Relaxed structures from a DFT study of Al on Mo's site in free-standing monolayer 2H-MoS2

They can include metastable forms and reference structures, such as a clean host or a free molecule. Learned potentials proposed many of the starting structures, and made any amorphous part.

A slab (AlMo80S162, charge -1, net moment 2 μB), relaxed in r2SCAN+rVV10:
243
Lattice="28.5506 0 0 -14.2753 24.7256 0 0 0 19" pbc="T T F"
S 3.192 1.844 7.94
S 6.358 1.832 7.947
S 9.524 1.831 7.945
S 12.692 1.831 7.945
S 15.861 1.831 7.945
S 19.031 1.83 7.945
S 22.204 1.828 7.946
S -1.584 4.619 7.936
S 1.599 4.6 7.942
S 4.765 4.59 7.947
S 7.935 4.582 7.946
S 11.106 4.58 7.945
S 14.278 4.579 7.945
S 17.449 4.579 7.945
S 20.622 4.577 7.946
S 23.796 4.579 7.945
S -3.172 7.34 7.945
S 0.006 7.345 7.945
S 3.177 7.342 7.942
S 6.348 7.333 7.945
S 9.519 7.329 7.945
S 12.691 7.327 7.945
S 15.864 7.327 7.945
S 19.036 7.326 7.945
S 22.208 7.327 7.945
S -4.758 10.079 7.944
S -1.585 10.083 7.944
S 1.588 10.085 7.944
S 4.76 10.081 7.944
S 7.932 10.076 7.945
S 11.105 10.075 7.945
S 14.277 10.075 7.945
S 17.449 10.074 7.945
S 20.621 10.074 7.945
S -6.343 12.822 7.944
S -3.171 12.824 7.944
S 0 12.825 7.944
S 3.171 12.824 7.943
S 6.342 12.821 7.944
S 9.516 12.821 7.945
S 12.69 12.822 7.945
S 15.863 12.823 7.945
S 19.035 12.821 7.945
S -7.925 15.566 7.944
S -4.755 15.567 7.944
S -1.586 15.568 7.944
S 1.583 15.567 7.944
S 4.751 15.565 7.943
S 7.922 15.561 7.944
S 11.1 15.566 7.945
S 14.275 15.571 7.946
S 17.45 15.569 7.945
S -9.504 18.308 7.945
S -6.335 18.312 7.943
S -3.168 18.312 7.944
S -0.002 18.312 7.944
S 3.163 18.31 7.943
S 6.329 18.305 7.943
S 9.498 18.299 7.943
S 12.685 18.316 7.946
S 15.863 18.318 7.945
S -11.066 21.044 7.935
S 7.901 21.045 7.944
S 11.056 21.031 7.931
S -7.912 21.058 7.945
S -4.748 21.058 7.944
S -1.584 21.059 7.943
S 1.58 21.058 7.943
S 4.742 21.054 7.943
S -9.492 23.81 7.942
S -6.329 23.806 7.943
S -3.165 23.807 7.944
S -0.001 23.808 7.944
S 3.162 23.806 7.944
S 6.322 23.802 7.943
S 9.467 23.786 7.933
S 25.393 1.821 7.962
S -0.003 1.851 7.97
S 14.274 21.082 7.963
S -12.673 23.796 7.97
S 12.648 23.786 7.977
Al 0.025 0.014 9.499
Mo 3.227 0.029 9.5
Mo 12.693 -0.001 9.5
Mo 15.857 -0.002 9.5
Mo 7.941 2.749 9.5
Mo 11.109 2.748 9.5
Mo 14.277 2.747 9.5
Mo 17.447 2.747 9.5
Mo 20.618 2.744 9.5
Mo 23.792 2.747 9.5
Mo -1.58 2.82 9.5
Mo 1.638 2.78 9.501
Mo 4.773 2.756 9.5
Mo -3.173 5.512 9.5
Mo 0.005 5.517 9.5
Mo 3.177 5.518 9.5
Mo 6.351 5.503 9.5
Mo 9.521 5.497 9.5
Mo 12.692 5.496 9.5
Mo 15.863 5.495 9.5
Mo 19.035 5.494 9.5
Mo 22.209 5.496 9.5
Mo -4.76 8.25 9.5
Mo 7.934 8.247 9.5
Mo 11.106 8.244 9.5
Mo 14.277 8.243 9.5
Mo 17.45 8.243 9.5
Mo 20.622 8.243 9.5
Mo -1.584 8.256 9.5
Mo 1.592 8.258 9.5
Mo 4.762 8.253 9.5
Mo -6.344 10.992 9.5
Mo -3.171 10.995 9.5
Mo 0.001 10.998 9.5
Mo 3.173 10.997 9.5
Mo 6.345 10.993 9.5
Mo 9.518 10.991 9.5
Mo 12.691 10.991 9.5
Mo 15.863 10.991 9.5
Mo 19.035 10.99 9.5
Mo -7.928 13.736 9.5
Mo -4.757 13.737 9.5
Mo -1.586 13.739 9.5
Mo 1.585 13.739 9.5
Mo 4.755 13.736 9.5
Mo 7.927 13.734 9.5
Mo 11.102 13.736 9.5
Mo 14.276 13.738 9.5
Mo 17.449 13.737 9.5
Mo -9.509 16.479 9.5
Mo -6.339 16.481 9.5
Mo -3.17 16.482 9.5
Mo -0.002 16.483 9.5
Mo 3.166 16.481 9.5
Mo 6.335 16.477 9.5
Mo 9.506 16.473 9.5
Mo 12.685 16.484 9.5
Mo 15.864 16.486 9.5
Mo -11.088 19.222 9.5
Mo -7.917 19.226 9.5
Mo -4.751 19.227 9.5
Mo -1.585 19.228 9.5
Mo 1.581 19.227 9.5
Mo 4.745 19.224 9.5
Mo 7.91 19.216 9.5
Mo 11.08 19.214 9.5
Mo 14.275 19.231 9.5
Mo -12.62 21.947 9.5
Mo 12.611 21.921 9.5
Mo -9.495 21.971 9.5
Mo -6.328 21.975 9.5
Mo -3.165 21.975 9.5
Mo -0.002 21.976 9.5
Mo 3.161 21.973 9.5
Mo 6.321 21.968 9.5
Mo 9.482 21.958 9.5
Mo -7.909 24.718 9.501
Mo -4.747 24.723 9.5
Mo 4.744 24.722 9.5
Mo 7.904 24.714 9.5
Mo 11.015 24.689 9.501
S 25.393 1.821 11.039
S -0.004 1.851 11.03
S 14.274 21.082 11.037
S -12.674 23.797 11.029
S 12.648 23.785 11.023
S 3.192 1.843 11.06
S 6.358 1.832 11.054
S 9.524 1.831 11.056
S 12.693 1.831 11.056
S 15.861 1.831 11.056
S 19.031 1.83 11.056
S 22.204 1.828 11.055
S -1.584 4.619 11.065
S 1.599 4.6 11.059
S 4.765 4.591 11.054
S 7.936 4.582 11.055
S 11.106 4.58 11.055
S 14.278 4.579 11.056
S 17.449 4.579 11.055
S 20.622 4.578 11.054
S 23.795 4.579 11.055
S -3.172 7.34 11.056
S 0.006 7.345 11.056
S 3.177 7.342 11.058
S 6.348 7.333 11.056
S 9.519 7.329 11.055
S 12.691 7.327 11.056
S 15.864 7.327 11.055
S 19.036 7.326 11.055
S 22.208 7.327 11.055
S -4.758 10.079 11.056
S -1.585 10.083 11.057
S 1.588 10.085 11.057
S 4.76 10.081 11.057
S 7.932 10.076 11.056
S 11.105 10.075 11.056
S 14.277 10.075 11.055
S 17.449 10.074 11.055
S 20.621 10.074 11.055
S -6.343 12.822 11.056
S -3.172 12.824 11.057
S -0.001 12.825 11.057
S 3.171 12.824 11.057
S 6.342 12.821 11.057
S 9.516 12.821 11.056
S 12.69 12.822 11.055
S 15.862 12.823 11.055
S 19.035 12.821 11.055
S -7.925 15.566 11.056
S -4.755 15.567 11.057
S -1.586 15.568 11.057
S 1.583 15.567 11.057
S 4.751 15.565 11.057
S 7.922 15.561 11.057
S 11.1 15.566 11.056
S 14.275 15.571 11.054
S 17.45 15.569 11.056
S -9.504 18.308 11.056
S -6.335 18.312 11.058
S -3.168 18.312 11.057
S -0.002 18.312 11.057
S 3.163 18.31 11.057
S 6.329 18.305 11.058
S 9.498 18.3 11.057
S 12.685 18.316 11.054
S 15.863 18.319 11.055
S -11.066 21.044 11.065
S 7.901 21.045 11.057
S 11.056 21.031 11.069
S -7.912 21.058 11.056
S -4.748 21.058 11.057
S -1.584 21.059 11.057
S 1.58 21.058 11.057
S 4.742 21.054 11.058
S -9.493 23.811 11.059
S -6.329 23.806 11.058
S -3.165 23.807 11.057
S -0.001 23.808 11.057
S 3.162 23.806 11.057
S 6.322 23.802 11.057
S 9.466 23.785 11.069

A slab (AlMo35S72, charge -2, net moment 1 μB), relaxed in rev-vdW-DF2:
108
Lattice="19.0201 0 0 -9.5101 16.4719 0 0 0 19" pbc="T T F"
S 3.166 1.828 7.941
S 6.341 1.826 7.935
S 9.51 1.827 7.933
S 12.68 1.826 7.934
S 15.857 1.826 7.941
S -1.588 4.609 7.923
S 1.589 4.609 7.923
S 4.752 4.579 7.935
S 7.924 4.574 7.935
S 11.097 4.575 7.934
S 14.268 4.578 7.934
S -3.168 7.332 7.929
S 0.001 7.337 7.93
S 3.168 7.332 7.929
S 6.337 7.322 7.934
S 9.51 7.322 7.935
S 12.683 7.322 7.933
S -4.745 10.063 7.929
S -1.581 10.069 7.929
S 1.581 10.069 7.929
S 4.745 10.062 7.929
S 7.921 10.067 7.934
S 11.099 10.067 7.935
S -6.315 12.793 7.924
S -3.157 12.804 7.931
S 0 12.807 7.929
S 3.157 12.803 7.93
S 6.313 12.791 7.923
S 9.511 12.816 7.941
S -4.725 15.544 7.924
S -1.577 15.55 7.929
S 1.577 15.549 7.929
S 4.725 15.543 7.923
S 0.002 1.863 7.966
S -7.9 15.543 7.966
S 7.898 15.54 7.967
Mo 4.757 2.747 9.5
Mo 7.927 2.742 9.5
Mo 11.095 2.742 9.5
Mo 14.264 2.746 9.5
Mo -1.608 2.81 9.5
Mo 1.611 2.81 9.5
Mo -3.168 5.511 9.5
Mo 0.001 5.516 9.5
Mo 3.168 5.512 9.5
Mo 6.338 5.493 9.5
Mo 9.51 5.49 9.5
Mo 12.683 5.493 9.5
Mo -4.75 8.239 9.5
Mo -1.583 8.246 9.5
Mo 1.584 8.247 9.5
Mo 4.75 8.239 9.5
Mo 7.922 8.236 9.5
Mo 11.099 8.236 9.5
Mo -6.321 10.974 9.5
Mo -3.161 10.977 9.5
Mo 0 10.981 9.499
Mo 3.161 10.977 9.499
Mo 6.321 10.972 9.5
Mo 9.51 10.978 9.5
Mo -7.885 13.674 9.5
Mo -4.735 13.715 9.5
Mo -1.577 13.72 9.5
Mo 1.577 13.72 9.499
Mo 4.734 13.714 9.5
Mo 7.884 13.673 9.5
Al -9.505 16.47 9.498
Mo -6.274 16.463 9.5
Mo -3.154 16.459 9.5
Mo 0 16.466 9.5
Mo 3.154 16.46 9.5
Mo 6.275 16.459 9.5
S 0.001 1.863 11.033
S -7.9 15.543 11.034
S 7.9 15.541 11.031
S 3.166 1.828 11.059
S 6.342 1.826 11.065
S 9.511 1.827 11.066
S 12.68 1.826 11.065
S 15.856 1.826 11.058
S -1.588 4.61 11.076
S 1.589 4.61 11.077
S 4.752 4.579 11.065
S 7.924 4.574 11.065
S 11.097 4.574 11.065
S 14.268 4.578 11.065
S -3.168 7.332 11.07
S 0 7.337 11.069
S 3.168 7.332 11.071
S 6.337 7.322 11.066
S 9.51 7.322 11.065
S 12.683 7.322 11.066
S -4.745 10.063 11.07
S -1.581 10.068 11.07
S 1.581 10.069 11.07
S 4.744 10.063 11.07
S 7.921 10.067 11.066
S 11.099 10.067 11.065
S -6.314 12.793 11.076
S -3.157 12.804 11.069
S 0 12.807 11.07
S 3.156 12.803 11.069
S 6.313 12.791 11.076
S 9.51 12.816 11.06
S -4.725 15.544 11.077
S -1.577 15.549 11.07
S 1.577 15.549 11.07
S 4.725 15.543 11.076

A slab (AlMo80S162, charge -2, net moment 1 μB), relaxed in r2SCAN+rVV10:
243
Lattice="28.5506 0 0 -14.2753 24.7256 0 0 0 19" pbc="T T F"
S 3.181 1.838 7.949
S 6.349 1.828 7.949
S 9.519 1.828 7.945
S 12.691 1.829 7.945
S 15.863 1.828 7.945
S 19.037 1.826 7.945
S 22.214 1.823 7.946
S -1.58 4.631 7.934
S 1.598 4.622 7.937
S 4.758 4.592 7.948
S 7.93 4.579 7.946
S 11.104 4.577 7.946
S 14.278 4.577 7.945
S 17.453 4.576 7.945
S 20.628 4.574 7.947
S 23.803 4.576 7.946
S -3.17 7.347 7.944
S 6.345 7.334 7.945
S 9.517 7.327 7.945
S 12.691 7.325 7.945
S 15.865 7.324 7.945
S 19.039 7.323 7.945
S 22.212 7.326 7.945
S 0.006 7.359 7.944
S 3.176 7.354 7.942
S -4.757 10.083 7.944
S -1.585 10.092 7.943
S 1.587 10.095 7.942
S 4.759 10.087 7.943
S 7.93 10.077 7.945
S 11.103 10.073 7.945
S 14.277 10.073 7.945
S 17.451 10.072 7.945
S 20.624 10.073 7.945
S -6.342 12.823 7.944
S -3.171 12.828 7.943
S -0.001 12.832 7.943
S 3.169 12.83 7.943
S 6.34 12.823 7.943
S 9.514 12.82 7.944
S 12.689 12.82 7.945
S 15.863 12.821 7.946
S 19.037 12.82 7.945
S -7.925 15.566 7.944
S -4.755 15.569 7.943
S -1.587 15.571 7.943
S 1.581 15.571 7.943
S 4.749 15.566 7.943
S 7.919 15.561 7.943
S 11.096 15.564 7.945
S 14.275 15.568 7.946
S 17.452 15.568 7.945
S -9.505 18.31 7.943
S -6.336 18.311 7.943
S -3.169 18.313 7.943
S -0.003 18.314 7.943
S 3.162 18.311 7.943
S 6.327 18.304 7.942
S 9.495 18.298 7.941
S 12.678 18.308 7.948
S 15.867 18.313 7.949
S 7.905 21.042 7.943
S 11.072 21.03 7.936
S -11.088 21.05 7.94
S -7.919 21.056 7.946
S -4.75 21.057 7.943
S -1.585 21.059 7.943
S 1.58 21.058 7.943
S 4.743 21.053 7.943
S 14.274 21.052 7.949
S -9.498 23.803 7.94
S -6.334 23.802 7.943
S -3.168 23.805 7.944
S -0.001 23.806 7.944
S 3.165 23.804 7.944
S 6.328 23.798 7.944
S 9.475 23.778 7.934
S 25.409 1.814 7.966
S 0.008 1.87 7.981
S -12.69 23.81 7.971
S 12.66 23.784 7.981
Mo 3.23 0.014 9.5
Mo 7.936 2.746 9.5
Mo 11.106 2.745 9.5
Mo 14.278 2.745 9.5
Mo 17.451 2.743 9.5
Mo 20.625 2.74 9.5
Mo 23.801 2.742 9.5
Mo -1.575 2.836 9.5
Mo 1.63 2.813 9.501
Mo 4.765 2.757 9.5
Mo -3.168 5.52 9.5
Mo 0.008 5.535 9.5
Mo 3.174 5.532 9.5
Mo 6.347 5.504 9.5
Mo 9.518 5.495 9.5
Mo 12.692 5.493 9.5
Mo 15.865 5.492 9.5
Mo 19.039 5.491 9.5
Mo 22.215 5.494 9.5
Mo 7.932 8.247 9.5
Mo 11.104 8.242 9.5
Mo 14.278 8.24 9.5
Mo 17.452 8.24 9.5
Mo 20.625 8.241 9.5
Mo -4.757 8.254 9.5
Mo -1.584 8.267 9.5
Mo 1.591 8.271 9.5
Mo 4.761 8.261 9.5
Mo -6.342 10.994 9.5
Mo -3.171 11.001 9.5
Mo 0 11.006 9.5
Mo 3.172 11.005 9.5
Mo 6.344 10.996 9.5
Mo 9.516 10.99 9.5
Mo 12.69 10.988 9.5
Mo 15.864 10.988 9.5
Mo 19.037 10.988 9.5
Mo -7.926 13.736 9.5
Mo -4.756 13.74 9.5
Mo -1.586 13.744 9.5
Mo 1.583 13.744 9.5
Mo 4.753 13.739 9.5
Mo 7.925 13.734 9.5
Mo 11.099 13.733 9.5
Mo 14.276 13.735 9.5
Mo 17.451 13.735 9.5
Mo -9.508 16.48 9.5
Mo -6.337 16.481 9.5
Mo -3.17 16.484 9.5
Mo -0.003 16.485 9.5
Mo 3.164 16.482 9.5
Mo 6.331 16.476 9.5
Mo 9.502 16.472 9.5
Mo 12.682 16.477 9.5
Mo 15.865 16.48 9.5
Mo -11.083 19.224 9.5
Mo -7.918 19.222 9.5
Mo -4.751 19.227 9.5
Mo -1.585 19.229 9.5
Mo 1.58 19.228 9.5
Mo 4.744 19.222 9.5
Mo 7.908 19.212 9.5
Mo 11.071 19.211 9.5
Mo 14.27 19.221 9.5
Mo 12.654 21.907 9.5
Mo 15.878 21.922 9.501
Mo -9.504 21.971 9.501
Mo -6.331 21.971 9.5
Mo -3.166 21.973 9.5
Mo -0.002 21.975 9.5
Mo 3.162 21.972 9.5
Mo 6.324 21.964 9.5
Mo 9.486 21.952 9.5
Al -14.25 24.709 9.499
Mo -7.915 24.712 9.5
Mo -4.75 24.72 9.5
Mo -1.583 24.722 9.5
Mo 1.583 24.721 9.5
Mo 4.748 24.718 9.5
Mo 7.911 24.709 9.5
Mo 11.032 24.672 9.5
S 25.409 1.814 11.034
S 0.008 1.87 11.019
S -12.69 23.811 11.029
S 12.661 23.785 11.018
S 3.181 1.838 11.051
S 6.349 1.828 11.052
S 9.52 1.828 11.055
S 12.691 1.829 11.055
S 15.863 1.828 11.055
S 19.037 1.826 11.055
S 22.214 1.823 11.053
S -1.58 4.632 11.066
S 1.598 4.622 11.064
S 4.758 4.592 11.053
S 7.931 4.579 11.054
S 11.104 4.577 11.054
S 14.278 4.577 11.055
S 17.453 4.576 11.054
S 20.628 4.574 11.053
S 23.803 4.576 11.053
S -3.17 7.347 11.056
S 6.345 7.334 11.055
S 9.517 7.327 11.055
S 12.691 7.325 11.055
S 15.865 7.324 11.055
S 19.039 7.323 11.055
S 22.212 7.326 11.055
S 0.005 7.359 11.057
S 3.176 7.354 11.059
S -4.757 10.083 11.056
S -1.585 10.092 11.057
S 1.587 10.095 11.057
S 4.759 10.087 11.057
S 7.93 10.077 11.055
S 11.103 10.073 11.055
S 14.277 10.073 11.055
S 17.451 10.072 11.055
S 20.624 10.073 11.055
S -6.342 12.823 11.056
S -3.171 12.828 11.057
S -0.001 12.832 11.057
S 3.169 12.83 11.057
S 6.34 12.823 11.057
S 9.514 12.82 11.055
S 12.689 12.82 11.055
S 15.863 12.821 11.054
S 19.037 12.82 11.055
S -7.925 15.566 11.056
S -4.755 15.569 11.057
S -1.587 15.571 11.057
S 1.581 15.571 11.057
S 4.749 15.566 11.057
S 7.919 15.561 11.057
S 11.096 15.564 11.055
S 14.275 15.568 11.054
S 17.452 15.567 11.055
S -9.505 18.309 11.057
S -6.336 18.311 11.057
S -3.169 18.313 11.057
S -0.003 18.314 11.057
S 3.162 18.311 11.057
S 6.327 18.304 11.057
S 9.495 18.298 11.058
S 12.677 18.308 11.053
S 15.867 18.313 11.052
S -11.088 21.05 11.062
S 7.905 21.042 11.056
S 11.072 21.031 11.064
S -7.919 21.056 11.054
S -4.75 21.057 11.057
S -1.585 21.059 11.057
S 1.58 21.058 11.057
S 4.743 21.053 11.057
S 14.273 21.051 11.052
S -9.498 23.803 11.061
S -6.333 23.802 11.057
S -3.168 23.805 11.056
S -0.001 23.806 11.056
S 3.165 23.804 11.056
S 6.328 23.797 11.056
S 9.475 23.778 11.066
